Relaxed structures from a DFT study of these cases:
- B on Si's site with added H near the interface of amorphous SiO2 on amorphous InGaZnO4 (model 2)
- B on Si's site near the interface of amorphous SiO2 on amorphous InGaZnO4 (model 2)

They can include metastable forms and reference structures, such as a clean host or a free molecule. Learned potentials proposed many of the starting structures, and made any amorphous part.

A periodic cell (BGa20In20O150Si34Zn20, charge -1), relaxed in r2SCAN:
245
Lattice="11 0 0 0 11 0 0 0 26.7144" pbc="T T T"
In 8.433 5.789 0.104
In 0.049 9.034 0.1
Zn 9.081 1.148 0.243
O 7.03 1.435 0.174
O 3.562 9.075 0.176
O 7.293 3.941 0.524
Zn 10.753 3.521 0.625
O 6.731 6.912 0.746
O 6.84 9.495 0.946
O 9.799 10.54 1.01
Zn 5.962 0.202 1.103
Ga 2.585 10.54 1.136
Zn 2.708 7.57 1.263
O 9.777 7.799 1.312
Zn 2.388 2.554 1.724
O 3.99 6.231 1.69
O 9.564 2.406 1.786
O 1.48 9.186 1.832
O 4.265 0.053 1.852
O 1.04 4.062 2.034
O 9.092 5.315 2.097
O 1.663 0.862 2.186
In 8.534 9.214 2.29
Zn 10.732 6.535 2.382
Zn 10.594 0.727 2.472
In 7.904 3.419 2.586
In 5.748 6.636 2.603
O 3.606 3.335 2.912
O 1.526 6.827 2.926
In 2.869 5.23 3.202
O 6.608 1.972 3.36
O 7.494 7.619 3.452
Ga 4.574 10.259 3.527
O 8.945 10.84 3.519
O 6.767 5.044 3.664
Ga 1.653 8.57 3.662
O 3.553 8.747 3.729
In 0.074 3.581 3.811
O 6.379 10.185 3.793
Ga 8.506 5.96 3.85
Zn 4.816 2.377 4.043
Zn 1.928 0.822 4.324
O 0.152 1.607 4.264
Ga 7.383 0.658 4.443
O 9.145 4.038 4.392
O 4.457 6.253 4.414
O 10.103 6.695 4.404
O 3.883 0.614 4.566
O 0.924 9.993 4.639
O 1.547 4.622 5.075
Zn 6.893 8.64 5.121
Zn 10.063 0.018 5.175
Ga 5.716 5.122 5.362
O 1.814 7.741 5.536
Ga 3.736 7.694 5.479
O 4.525 3.645 5.565
O 8.64 1.332 5.672
O 8.431 9.485 5.949
O 5.06 8.984 5.983
In 0.249 6.304 6.135
O 6.65 6.713 6.134
Ga 2.754 3.597 6.152
O 6.189 0.967 6.33
O 2.312 1.788 6.258
In 9.021 3.274 6.413
O 6.984 4.19 6.467
Ga 1.117 9.46 6.48
In 4.335 0.038 6.605
O 4.01 6.601 7.023
O 10.989 10.945 6.963
O 9.508 5.335 7.056
Zn 7.88 0.448 7.321
O 2.726 9.798 7.27
Ga 0.86 1.499 7.404
Zn 6.161 2.664 7.449
O 10.877 3.047 7.415
Ga 7.709 5.777 7.355
O 10.898 8.274 7.413
Zn 5.556 7.723 7.533
Ga 9.077 8.781 7.47
O 2.814 4.046 7.922
O 8.093 2.325 8.15
O 1.084 6.052 8.172
Ga 3.001 5.897 8.371
O 8.178 7.434 8.351
O 8.483 10.138 8.633
O 4.329 0.596 8.667
Zn 0.13 4.443 8.765
Zn 3.383 2.411 8.885
O 1.573 1.433 9.09
O 7.19 5.255 9.112
O 5.426 8.741 9.079
O 5.421 2.978 9.189
Ga 0.713 7.782 9.216
In 3.504 9.689 9.25
O 2.616 7.657 9.505
Zn 10.081 10.536 9.689
Ga 8.611 2.857 9.803
O 4.147 5.661 9.839
Ga 8.709 6.256 9.842
O 0.762 9.62 9.874
Ga 5.673 4.602 10.002
O 9.535 4.493 10.103
O 9.858 1.461 10.249
O 10.319 7.179 10.223
In 7.149 9.062 10.166
Ga 0.647 1.958 10.556
O 0.945 3.806 10.784
In 5.055 1.234 10.883
O 3.472 2.551 10.856
Ga 3.603 6.957 11.147
O 6.528 10.833 11.059
O 7.561 2.48 11.235
O 7.822 7.213 11.19
O 3.58 10.499 11.196
O 9.022 9.761 11.281
Ga 2.609 3.848 11.706
O 5.881 4.777 11.813
In 1.508 10.133 11.786
In 8.269 0.616 11.92
Zn 10.534 4.671 11.927
O 5.116 7.752 11.974
O 0.834 1.103 12.138
O 2.469 8.153 12.174
O 2.86 5.604 12.266
In 9.582 8.014 12.296
Zn 6.828 3.382 12.811
In 6.615 6.452 12.819
O 10.601 6.306 12.856
In 4.11 9.325 12.981
O 5.573 1.907 13.059
Zn 1.285 7.039 13.214
O 0.158 9.109 13.321
O 2.384 3.35 13.454
O 10.293 3.627 13.671
O 7.907 4.77 13.727
O 8.714 1.035 13.826
O 8.031 7.767 13.85
O 2.362 10.32 13.803
O 5.396 10.43 13.997
In 0.708 2.054 14.07
In 3.273 4.987 14.318
Si 5.368 0.977 14.396
O 5.114 6.118 14.441
Si 0.941 9.962 14.532
Si 9.172 4.311 14.659
O 0.192 0.276 14.979
O 1.989 6.476 15.079
Si 8.141 0.533 15.242
O 4.023 1.472 15.181
O 6.624 1.133 15.418
Si 7.922 8.364 15.36
O 8.195 9.928 15.363
O 3.861 8.174 15.547
O 8.579 3.233 15.713
O 9.796 5.425 15.692
Si 5.115 7.135 15.721
O 1.598 2.688 15.824
O 1.244 8.917 15.753
O 6.42 8.016 15.86
Si 2.33 7.773 16.017
Si 3.11 2.378 16.136
O 3.919 3.899 16.182
O 8.905 7.697 16.462
O 8.896 1.094 16.586
B 8.708 2.417 16.8
O 4.902 6.184 17.014
Si 9.354 6.25 17.018
Si 4.753 4.628 17.414
O 3.168 1.811 17.642
O 6.16 3.897 17.627
O 2.408 7.535 17.601
O 8.143 5.541 17.851
O 8.548 2.909 18.071
O 10.533 6.434 18.12
O 0.74 0.742 18.424
Si 7.562 4.14 18.422
Si 2.028 1.716 18.769
O 3.918 4.54 18.778
O 1.431 3.152 19.219
Si 2.573 7.884 19.166
O 9.859 9.755 19.312
O 3.022 9.404 19.485
Si 10.863 0.022 19.588
Si 10.855 6.591 19.706
O 3.706 6.95 19.806
O 1.182 7.492 19.874
O 2.886 1.045 19.978
O 7.311 4.148 20.021
Si 3.836 5.392 20.158
O 9.958 1.12 20.39
O 0.064 5.109 20.363
O 9.72 7.428 20.522
Si 2.574 10.564 20.536
Si 1.224 3.987 20.588
O 0.976 10.456 20.64
Si 9.308 8.986 20.673
O 2.582 4.79 20.97
O 5.174 5.314 21.008
O 7.719 9.043 21.037
Si 6.525 4.543 21.384
Si 9.421 0.597 21.833
O 0.96 2.895 21.758
O 7.797 0.547 21.932
O 9.845 9.986 21.896
O 3.22 10.46 21.989
O 6.042 3.246 22.234
O 7.419 5.536 22.259
Si 7.267 10.025 22.277
O 5.678 9.879 22.364
O 10.059 1.542 22.974
Si 4.423 10.637 23.03
Si 0.489 2.294 23.176
O 4.902 1.147 23.326
O 9.683 5.029 23.41
O 8.874 7.446 23.408
Si 8.323 5.918 23.536
Si 5.403 2.653 23.583
O 7.87 9.763 23.769
O 1.42 1.242 24.014
O 4.059 3.415 24.155
O 0.53 3.511 24.224
O 0.997 6.038 24.291
Si 8.912 8.702 24.43
O 3.927 9.982 24.413
Si 10.837 4.925 24.512
O 6.539 2.788 24.746
O 3.264 7.406 24.808
O 7.608 5.649 24.93
O 10.349 9.212 24.883
Si 2.121 6.409 25.397
Si 4.042 8.712 25.399
O 5.625 8.374 25.475
Si 1.264 1.293 25.648
Si 3.537 3.55 25.685
O 8.199 8.2 25.828
O 2.837 4.992 25.886
O 10.284 4.929 26.058
O 10.841 1.85 26.194
O 2.439 2.4 26.217
O 1.603 10.846 26.275
Si 6.428 2.89 26.367
O 4.824 3.181 26.643
O 1.361 7.166 26.605
Si 6.772 8.275 26.58

A periodic cell (BGa20In20O150Si34Zn20, charge -1), relaxed in r2SCAN:
245
Lattice="11 0 0 0 11 0 0 0 26.7144" pbc="T T T"
In 8.347 5.72 0.039
O 6.969 1.403 0.134
In 10.99 9.031 0.076
Zn 9.012 1.152 0.236
O 3.52 9.04 0.155
O 7.239 3.901 0.507
Zn 10.711 3.513 0.627
O 6.688 6.865 0.733
O 6.826 9.453 0.891
Zn 5.903 0.13 1.003
O 9.747 10.551 0.989
Ga 2.549 10.513 1.125
Zn 2.655 7.55 1.248
O 9.751 7.841 1.333
Zn 2.34 2.558 1.738
O 3.967 6.24 1.695
O 4.237 0.026 1.814
O 9.514 2.401 1.769
O 1.446 9.171 1.823
O 1.002 4.072 2.019
O 9.056 5.331 2.061
O 1.637 0.849 2.161
In 8.502 9.248 2.291
Zn 10.569 0.746 2.449
Zn 10.709 6.554 2.352
In 7.894 3.442 2.591
In 5.723 6.669 2.607
O 1.499 6.833 2.934
O 3.541 3.332 2.953
In 2.855 5.252 3.208
O 6.606 2.01 3.375
O 7.477 7.646 3.451
Ga 4.58 10.262 3.498
O 8.949 10.856 3.537
O 6.756 5.075 3.647
Ga 1.639 8.588 3.653
O 3.547 8.754 3.71
O 6.391 10.204 3.75
In 0.08 3.636 3.833
Ga 8.502 5.989 3.827
Zn 4.817 2.402 4.028
O 0.169 1.654 4.23
Zn 1.935 0.85 4.292
O 9.146 4.084 4.394
O 4.444 6.27 4.426
O 10.092 6.724 4.409
O 3.886 0.628 4.522
Ga 7.374 0.691 4.457
O 0.938 10.03 4.623
O 1.563 4.672 5.075
Zn 6.91 8.686 5.124
Zn 10.092 0.107 5.156
Ga 5.74 5.157 5.342
Ga 3.732 7.729 5.47
O 1.809 7.79 5.541
O 4.569 3.666 5.575
O 8.66 1.393 5.656
O 5.051 9.034 5.951
O 8.377 9.575 6.039
Ga 2.779 3.643 6.132
O 6.645 6.76 6.12
O 2.349 1.834 6.229
In 0.25 6.366 6.154
O 6.212 0.979 6.256
In 9.05 3.314 6.435
O 7.032 4.251 6.433
Ga 1.118 9.518 6.472
In 4.347 0.076 6.554
O 0.012 0.015 6.926
O 4 6.7 7.05
O 9.53 5.385 7.104
Zn 7.925 0.456 7.306
Zn 6.184 2.703 7.33
Ga 7.714 5.836 7.343
O 2.723 9.884 7.279
Ga 0.894 1.551 7.387
O 10.934 3.119 7.386
O 10.908 8.349 7.437
Zn 5.573 7.79 7.513
Ga 9.088 8.86 7.541
O 2.855 4.125 7.891
O 8.069 2.336 8.13
O 1.124 6.134 8.193
O 8.166 7.479 8.346
Ga 3.025 5.949 8.389
O 4.429 0.654 8.621
O 8.469 10.184 8.727
Zn 0.107 4.524 8.769
Zn 3.398 2.518 8.871
O 1.689 1.492 9.041
O 5.433 8.828 9.045
O 5.456 3.052 9.073
O 7.165 5.313 9.094
In 3.522 9.775 9.23
Ga 0.722 7.855 9.254
O 2.639 7.764 9.608
Ga 8.595 2.754 9.83
Ga 8.726 6.217 9.811
O 4.191 5.726 9.855
Ga 5.688 4.623 10.013
O 0.67 9.629 10.043
Zn 9.978 10.609 9.963
O 9.979 1.559 10.063
O 9.495 4.438 10.102
O 10.317 7.155 10.165
In 7.15 8.989 10.186
Ga 0.694 2.084 10.446
In 5.236 1.348 10.572
O 1.032 3.92 10.72
O 3.663 2.707 10.845
O 7.377 2.178 11.122
O 7.912 7.212 11.149
O 3.576 10.693 11.126
Ga 3.723 7.11 11.153
O 6.19 10.576 11.302
O 8.849 9.794 11.413
Ga 2.696 4.002 11.624
O 5.982 4.663 11.848
O 5.349 7.788 11.843
Zn 10.488 4.786 11.94
In 1.63 10.215 11.86
O 0.882 1.17 11.987
O 2.98 5.759 12.242
In 7.767 0.447 12.345
In 9.681 8.014 12.265
O 2.813 8.42 12.371
O 10.948 6.46 12.725
In 4.634 9.617 12.669
In 6.807 6.4 12.76
Zn 6.887 3.306 12.917
O 8.587 5.179 13.13
Zn 1.553 7.201 13.233
O 6.021 1.577 13.328
O 2.593 3.458 13.384
O 0.28 9.162 13.376
O 10.419 3.439 13.476
O 9.053 0.525 13.826
In 1.014 2.055 13.835
O 8.101 7.848 13.807
O 2.127 10.885 13.919
In 3.484 5.09 14.24
Si 9.15 4.137 14.291
O 5.339 6.178 14.413
O 5.447 10.338 14.375
O 7.865 3.232 14.58
Si 0.992 9.985 14.618
Si 5.566 0.905 14.753
O 2.185 6.518 15.076
O 4.156 1.58 15.224
Si 9.36 0.016 15.292
O 10.985 0.003 15.369
Si 8.145 8.121 15.402
O 4.067 8.203 15.608
O 1.594 2.449 15.71
O 9.772 4.724 15.715
Si 5.308 7.174 15.725
O 1.518 8.961 15.75
O 8.79 9.556 15.674
O 6.619 8.033 15.94
O 6.564 1.137 16.024
Si 2.557 7.782 16.038
Si 3.115 2.399 16.116
O 3.755 3.998 16.153
O 8.935 7.061 16.317
O 8.915 1.026 16.455
B 7.678 1.515 16.725
Si 9.312 5.636 16.968
O 5.018 6.178 16.969
Si 4.506 4.731 17.437
O 2.57 7.497 17.617
O 3.119 1.922 17.654
O 8.077 4.924 17.751
O 7.663 2.264 17.878
O 5.708 3.83 17.919
O 10.404 5.977 18.134
O 0.704 0.734 18.415
Si 7.239 3.706 18.404
O 3.482 4.863 18.657
Si 1.979 1.726 18.77
Si 2.504 7.866 19.183
O 1.355 3.133 19.262
O 9.832 9.73 19.261
O 2.913 9.402 19.465
Si 10.815 0.011 19.571
Si 10.762 6.451 19.646
O 1.019 7.464 19.651
O 2.858 1.032 19.951
O 7.299 3.788 20.03
O 3.527 7.01 20.088
Si 3.722 5.417 20.168
O 9.875 1.083 20.366
O 9.618 7.357 20.39
O 0.093 5.099 20.502
Si 2.515 10.566 20.526
Si 9.249 8.925 20.593
Si 1.216 3.935 20.659
O 5.209 5.197 20.693
O 0.917 10.484 20.654
O 7.659 8.998 20.969
O 2.617 4.659 21.067
Si 6.466 4.388 21.288
Si 9.368 0.525 21.811
O 0.931 2.802 21.78
O 9.785 9.907 21.837
O 7.746 0.482 21.926
O 3.169 10.445 21.971
O 5.849 3.21 22.214
O 7.357 5.394 22.167
Si 7.216 9.953 22.238
O 5.624 9.83 22.332
O 10.019 1.444 22.966
Si 4.373 10.58 23.015
Si 0.435 2.215 23.19
O 8.791 7.343 23.339
O 4.844 1.081 23.361
O 9.618 4.943 23.376
Si 8.239 5.81 23.462
Si 5.293 2.607 23.586
O 7.819 9.658 23.725
O 1.37 1.181 24.038
O 0.462 3.449 24.221
O 3.947 3.351 24.168
O 0.931 5.98 24.287
Si 8.86 8.589 24.377
O 3.867 9.896 24.378
Si 10.766 4.865 24.486
O 6.447 2.773 24.726
O 3.209 7.333 24.816
O 10.293 9.1 24.84
O 7.516 5.557 24.856
Si 2.046 6.357 25.402
Si 3.993 8.645 25.384
O 5.579 8.315 25.457
Si 1.202 1.251 25.667
Si 3.459 3.504 25.703
O 8.155 8.079 25.782
O 2.752 4.941 25.911
O 10.204 4.885 26.029
O 10.787 1.826 26.201
O 2.38 2.346 26.243
Si 6.36 2.862 26.35
O 1.53 10.793 26.278
Si 6.739 8.215 26.55
O 4.759 3.152 26.649
O 1.294 7.13 26.604

A periodic cell (BGa20In20O150Si34Zn20, charge +3), relaxed in r2SCAN:
245
Lattice="11 0 0 0 11 0 0 0 26.7144" pbc="T T T"
In 8.36 5.718 0.003
In 0.044 9.058 0.092
Zn 9.045 1.191 0.215
O 7.015 1.431 0.174
O 3.564 9.045 0.193
O 7.267 3.919 0.526
Zn 10.752 3.539 0.591
O 6.72 6.871 0.747
Zn 5.905 0.126 0.921
O 6.851 9.461 0.91
Ga 2.598 10.532 1.121
O 9.778 10.607 1.081
Zn 2.675 7.585 1.258
O 9.799 7.929 1.395
Zn 2.371 2.562 1.668
O 3.951 6.24 1.688
O 4.272 0.06 1.817
O 9.574 2.436 1.807
O 1.481 9.206 1.841
O 1.046 4.082 2.008
O 9.098 5.37 2.053
O 1.667 0.861 2.219
Zn 10.721 6.563 2.331
In 8.469 9.243 2.328
Zn 10.57 0.759 2.484
In 7.897 3.442 2.57
In 5.728 6.648 2.579
O 1.507 6.863 2.912
O 3.502 3.295 2.986
In 2.829 5.236 3.173
O 6.622 2.031 3.42
O 7.472 7.64 3.466
Ga 4.606 10.256 3.478
O 6.768 5.07 3.624
O 8.998 10.87 3.565
Ga 1.635 8.609 3.661
O 3.548 8.764 3.721
In 0.06 3.618 3.772
Ga 8.509 5.991 3.807
O 6.421 10.194 3.774
Zn 4.812 2.384 4.011
O 0.139 1.62 4.215
Zn 1.942 0.872 4.329
O 9.147 4.061 4.383
O 4.44 6.24 4.405
O 10.095 6.719 4.405
O 3.894 0.607 4.53
Ga 7.337 0.7 4.491
O 0.898 10.032 4.645
O 1.543 4.662 5.044
Zn 6.917 8.652 5.141
Zn 10.062 10.994 5.205
Ga 5.745 5.141 5.309
Ga 3.729 7.702 5.442
O 1.797 7.788 5.533
O 4.582 3.628 5.602
O 8.673 1.31 5.704
O 5.06 8.998 5.956
O 8.415 9.542 6.037
Ga 2.764 3.645 6.096
In 0.239 6.338 6.129
O 6.642 6.739 6.124
O 6.223 0.959 6.238
O 2.277 1.842 6.179
In 9.031 3.283 6.405
O 7.048 4.233 6.388
In 4.374 0.009 6.534
Ga 1.111 9.471 6.484
O 10.994 10.985 6.928
O 3.963 6.67 7.023
O 9.541 5.328 7.107
Zn 6.115 2.724 7.234
Ga 7.735 5.813 7.321
O 2.708 9.899 7.266
Zn 7.878 0.428 7.362
Ga 0.871 1.526 7.391
O 10.857 3.044 7.427
Zn 5.551 7.726 7.506
O 10.882 8.327 7.451
Ga 9.058 8.837 7.586
O 2.797 4.105 7.867
O 7.97 2.318 8.133
O 1.054 6.089 8.182
Ga 2.952 5.956 8.358
O 8.195 7.412 8.367
O 4.422 0.649 8.583
Zn 0.005 4.505 8.72
Zn 3.366 2.521 8.85
O 8.359 10.134 8.758
O 1.697 1.478 9.041
O 5.358 3.095 8.974
O 5.403 8.784 9.018
O 7.165 5.254 9.052
Ga 0.649 7.824 9.243
In 3.512 9.725 9.196
O 2.555 7.751 9.543
Ga 8.569 2.706 9.829
O 4.127 5.744 9.813
Ga 8.681 6.173 9.839
Ga 5.638 4.678 9.926
O 9.96 1.519 10.049
O 0.472 9.592 10.022
Zn 9.789 10.583 10.041
O 9.456 4.387 10.166
O 10.301 7.08 10.244
In 6.979 8.93 10.325
In 5.272 1.338 10.456
Ga 0.677 2 10.471
O 3.698 2.68 10.816
O 1.022 3.827 10.767
O 7.321 2.146 11.098
Ga 3.66 7.069 11.141
O 3.447 10.611 11.067
O 7.851 7.117 11.203
O 6.063 10.614 11.3
O 8.685 9.754 11.514
Ga 2.702 3.937 11.643
O 5.932 4.755 11.738
In 1.51 10.127 11.749
O 5.269 7.869 11.84
Zn 10.554 4.622 11.924
O 0.852 1.121 12.052
O 2.951 5.686 12.249
In 9.608 7.979 12.268
O 2.661 8.27 12.269
In 7.553 0.353 12.513
Zn 6.912 3.391 12.68
O 10.777 6.309 12.755
In 6.658 6.427 12.819
In 4.321 9.618 12.769
Zn 1.435 7.067 13.215
O 0.248 9.029 13.301
O 6.038 1.88 13.42
O 2.557 3.387 13.389
O 10.347 3.525 13.622
O 8.015 4.693 13.617
O 8.951 0.885 13.812
O 8.149 7.637 13.848
O 2.337 10.51 13.779
In 0.905 2.067 13.88
O 5.601 10.497 14.093
In 3.408 5.042 14.3
O 5.221 6.213 14.392
Si 1.04 9.867 14.494
Si 9.182 4.123 14.627
Si 5.541 1.008 14.722
O 0.06 0.086 14.961
O 2.116 6.513 15.059
Si 9.4 0.159 15.166
O 4.055 1.448 15.205
O 8.74 9.7 15.32
Si 8.12 8.219 15.373
O 8.454 3.034 15.587
O 3.987 8.22 15.605
O 1.603 2.515 15.702
O 9.829 5.147 15.726
Si 5.253 7.205 15.717
O 1.387 8.924 15.745
O 6.561 8.11 15.812
O 6.651 1.232 15.856
Si 3.122 2.372 16.137
O 3.877 3.92 16.135
Si 2.474 7.774 16.055
O 9.259 0.999 16.526
O 8.957 7.413 16.479
B 8.594 2.177 16.675
O 5.045 6.167 16.935
Si 9.379 5.975 17.073
Si 4.693 4.66 17.407
O 2.492 7.508 17.624
O 3.111 1.884 17.653
O 5.995 3.811 17.743
O 8.148 5.244 17.824
O 8.294 2.594 17.933
O 10.53 6.21 18.178
O 0.72 0.746 18.439
Si 7.47 3.893 18.418
O 3.708 4.707 18.656
Si 1.996 1.728 18.81
Si 2.567 7.888 19.204
O 1.39 3.154 19.264
O 9.848 9.749 19.314
O 2.987 9.419 19.487
Si 10.837 0.025 19.607
Si 10.848 6.537 19.746
O 1.135 7.502 19.818
O 3.668 6.984 19.936
O 2.885 1.046 19.982
O 7.381 3.891 20.031
Si 3.817 5.4 20.129
O 9.918 1.109 20.411
O 0.112 5.118 20.501
O 9.69 7.402 20.498
Si 2.554 10.57 20.552
Si 1.257 3.973 20.654
Si 9.288 8.963 20.662
O 0.954 10.483 20.667
O 5.265 5.221 20.751
O 2.654 4.721 21.012
O 7.7 9.023 21.04
Si 6.542 4.44 21.309
O 0.993 2.86 21.804
Si 9.402 0.569 21.857
O 9.826 9.951 21.904
O 7.782 0.516 21.993
O 3.187 10.457 22.01
O 5.965 3.245 22.242
O 7.428 5.476 22.157
Si 7.238 9.991 22.284
O 5.649 9.861 22.383
O 10.061 1.5 23.002
Si 4.395 10.621 23.041
Si 0.484 2.258 23.197
O 4.862 1.128 23.37
O 9.656 4.953 23.393
O 8.893 7.377 23.399
Si 8.301 5.854 23.45
Si 5.347 2.642 23.585
O 7.824 9.675 23.783
O 1.414 1.211 24.051
O 4.006 3.401 24.181
O 0.514 3.471 24.265
O 0.956 6.02 24.306
Si 8.891 8.636 24.413
O 3.904 9.958 24.436
Si 10.809 4.889 24.493
O 6.488 2.787 24.752
O 7.533 5.59 24.833
O 3.233 7.37 24.845
O 10.299 9.212 24.905
Si 2.074 6.386 25.413
Si 4.029 8.676 25.392
O 5.612 8.337 25.478
Si 1.237 1.277 25.665
Si 3.5 3.542 25.703
O 8.208 8.077 25.825
O 2.773 4.968 25.936
O 10.233 4.919 26.042
O 10.819 1.833 26.236
O 2.413 2.373 26.271
O 1.556 10.825 26.314
Si 6.382 2.879 26.361
O 1.315 7.162 26.626
Si 6.774 8.221 26.557
O 4.785 3.174 26.677

A periodic cell (BGa20In20O150Si34Zn20, charge +4, net moment 1 μB), relaxed in r2SCAN:
245
Lattice="11 0 0 0 11 0 0 0 26.7144" pbc="T T T"
In 0.05 9.027 0.104
Zn 9.058 1.187 0.239
O 7.021 1.51 0.168
In 8.517 5.894 0.215
O 3.534 9.018 0.163
O 7.32 4.027 0.517
Zn 10.759 3.513 0.615
O 6.715 6.898 0.763
O 6.888 9.502 0.753
Zn 5.9 0.165 0.851
Ga 2.589 10.491 1.107
O 9.765 10.562 1.083
Zn 2.676 7.523 1.228
O 9.685 7.788 1.262
Zn 2.385 2.534 1.691
O 3.954 6.19 1.7
O 4.285 0.024 1.775
O 9.579 2.408 1.834
O 1.453 9.171 1.83
O 1.056 4.049 2.012
O 1.663 0.829 2.197
O 9.142 5.324 2.176
In 8.424 9.21 2.278
Zn 10.696 6.624 2.435
Zn 10.592 0.698 2.493
In 7.913 3.442 2.578
In 5.715 6.608 2.603
O 1.495 6.838 2.955
O 3.475 3.264 3.054
In 2.811 5.212 3.176
O 6.64 2.02 3.407
Ga 4.628 10.236 3.441
O 7.47 7.62 3.457
O 9.028 10.8 3.549
O 6.776 5.051 3.665
Ga 1.671 8.587 3.651
O 3.58 8.735 3.704
O 6.452 10.175 3.727
In 0.052 3.575 3.762
Ga 8.503 5.963 3.9
Zn 4.836 2.37 4.013
O 0.143 1.575 4.207
Zn 1.958 0.828 4.307
O 9.164 4.044 4.437
O 4.449 6.206 4.43
O 3.917 0.58 4.497
Ga 7.349 0.685 4.476
O 10.059 6.761 4.479
O 0.934 9.996 4.644
O 1.527 4.626 5.067
Zn 6.936 8.64 5.132
Zn 10.072 10.955 5.212
Ga 5.753 5.129 5.352
Ga 3.749 7.677 5.447
O 4.616 3.585 5.646
O 1.828 7.761 5.563
O 8.678 1.284 5.693
O 5.077 8.977 5.946
Ga 2.772 3.597 6.076
In 0.267 6.309 6.141
O 8.42 9.527 6.059
O 6.222 0.93 6.215
O 2.299 1.794 6.185
O 6.695 6.736 6.156
In 9.032 3.243 6.423
O 7.061 4.23 6.43
Ga 1.139 9.438 6.48
In 4.369 10.995 6.5
O 0.005 10.933 6.938
O 4.005 6.636 7.036
Zn 6.085 2.698 7.198
O 9.574 5.285 7.153
Zn 7.863 0.383 7.334
O 2.728 9.892 7.267
Ga 0.884 1.475 7.383
Ga 7.769 5.797 7.36
O 10.847 2.978 7.458
Zn 5.569 7.726 7.503
O 10.919 8.302 7.492
Ga 9.101 8.824 7.594
O 2.804 4.063 7.85
O 7.922 2.284 8.141
O 1.084 6.076 8.221
Ga 2.975 5.899 8.339
O 8.302 7.383 8.425
O 4.445 0.668 8.563
Zn 0.016 4.479 8.694
Zn 3.37 2.471 8.809
O 8.37 10.114 8.762
O 1.704 1.428 9.043
O 5.39 3.09 8.985
O 5.431 8.796 9.011
O 7.149 5.285 9.092
In 3.54 9.739 9.185
Ga 0.7 7.812 9.268
O 2.595 7.779 9.551
Ga 8.536 2.687 9.827
O 4.089 5.693 9.838
Ga 8.688 6.149 9.896
O 9.943 1.525 10.048
Ga 5.633 4.675 9.962
Zn 9.809 10.593 10.021
O 0.462 9.563 10.068
O 9.432 4.368 10.18
O 10.372 7.037 10.348
In 7.011 8.936 10.308
Ga 0.671 2.003 10.433
In 5.248 1.303 10.477
O 1.024 3.831 10.723
O 3.74 2.751 10.763
O 3.482 10.678 11.045
O 7.295 2.142 11.105
Ga 3.665 7.083 11.122
O 7.892 7.144 11.24
O 6.076 10.59 11.327
O 8.693 9.805 11.517
Ga 2.703 3.994 11.593
In 1.546 10.166 11.745
O 5.924 4.758 11.769
O 5.293 7.841 11.808
Zn 10.518 4.513 11.901
O 0.832 1.142 12.025
O 2.903 5.737 12.245
O 2.698 8.332 12.247
In 9.567 8.076 12.328
In 7.566 0.395 12.504
O 10.826 6.335 12.509
Zn 6.907 3.389 12.719
In 4.384 9.611 12.702
In 6.672 6.418 12.839
Zn 1.475 7.129 13.194
O 2.592 3.396 13.329
O 0.258 8.969 13.335
O 6.026 1.853 13.425
O 10.397 3.583 13.632
O 8.05 4.702 13.606
O 8.909 0.952 13.846
O 2.269 10.573 13.765
In 0.947 2.066 13.854
O 8.172 7.626 13.887
O 5.521 10.461 14.138
In 3.39 5.054 14.29
O 5.207 6.223 14.392
Si 1.014 9.885 14.505
Si 9.214 4.166 14.645
Si 5.438 0.986 14.675
O 0.016 0.091 14.953
O 2.087 6.546 15.034
Si 9.368 0.195 15.181
O 3.98 1.457 15.181
O 8.677 9.747 15.292
Si 8.111 8.247 15.403
O 8.536 3.064 15.607
O 3.974 8.218 15.622
O 1.574 2.594 15.675
O 9.843 5.258 15.686
Si 5.24 7.207 15.726
O 6.552 8.104 15.819
O 1.393 8.965 15.76
O 6.535 1.243 15.877
Si 3.082 2.407 16.128
O 3.88 3.929 16.123
Si 2.457 7.793 16.064
O 8.976 7.501 16.524
O 9.229 1.009 16.557
B 8.685 2.247 16.709
O 5.035 6.168 16.943
Si 9.394 6.035 17.061
Si 4.705 4.655 17.403
O 3.075 1.901 17.634
O 2.459 7.529 17.634
O 6.025 3.823 17.721
O 8.15 5.304 17.795
O 8.365 2.662 17.96
O 10.547 6.225 18.173
O 0.703 0.748 18.434
Si 7.498 3.948 18.402
O 3.723 4.675 18.656
Si 1.972 1.738 18.801
Si 2.555 7.899 19.218
O 1.354 3.157 19.263
O 9.853 9.747 19.314
O 2.988 9.42 19.538
Si 10.834 0.028 19.612
Si 10.842 6.543 19.746
O 1.129 7.506 19.847
O 3.662 6.973 19.912
O 2.877 1.063 19.96
O 7.386 3.957 20.018
Si 3.793 5.391 20.119
O 9.904 1.102 20.417
O 0.078 5.121 20.51
O 9.667 7.397 20.49
Si 2.549 10.603 20.568
Si 1.225 3.974 20.653
Si 9.274 8.963 20.65
O 0.95 10.505 20.681
O 5.227 5.214 20.779
O 2.621 4.728 20.998
O 7.679 9.026 21.007
Si 6.516 4.441 21.292
O 0.968 2.872 21.816
Si 9.394 0.556 21.859
O 9.801 9.933 21.913
O 7.772 0.516 21.992
O 3.176 10.575 22.037
O 5.991 3.235 22.236
O 7.375 5.499 22.171
Si 7.203 9.997 22.24
O 5.613 9.889 22.325
O 10.056 1.475 23.012
Si 4.405 10.663 23.051
Si 0.473 2.244 23.202
Si 8.35 5.92 23.342
O 8.971 7.402 23.319
O 9.577 4.893 23.436
O 4.961 1.13 23.461
Si 5.386 2.671 23.606
O 7.752 9.634 23.751
O 1.422 1.218 24.056
O 4.023 3.404 24.178
O 0.469 3.453 24.281
O 0.875 6.011 24.302
Si 8.867 8.652 24.36
O 3.915 9.967 24.427
Si 10.763 4.858 24.523
O 6.535 2.956 24.756
O 7.564 5.805 24.841
O 3.148 7.39 24.777
O 10.202 9.255 24.965
Si 2.028 6.383 25.378
O 5.543 8.242 25.436
Si 3.974 8.665 25.358
Si 1.252 1.27 25.673
Si 3.506 3.553 25.7
O 8.117 7.924 25.687
O 2.751 4.974 25.89
O 10.178 4.899 26.064
O 10.836 1.822 26.258
O 2.44 2.368 26.27
O 1.553 10.805 26.298
Si 6.417 2.98 26.376
Si 6.713 8.197 26.502
O 1.285 7.146 26.609
O 4.808 3.239 26.677
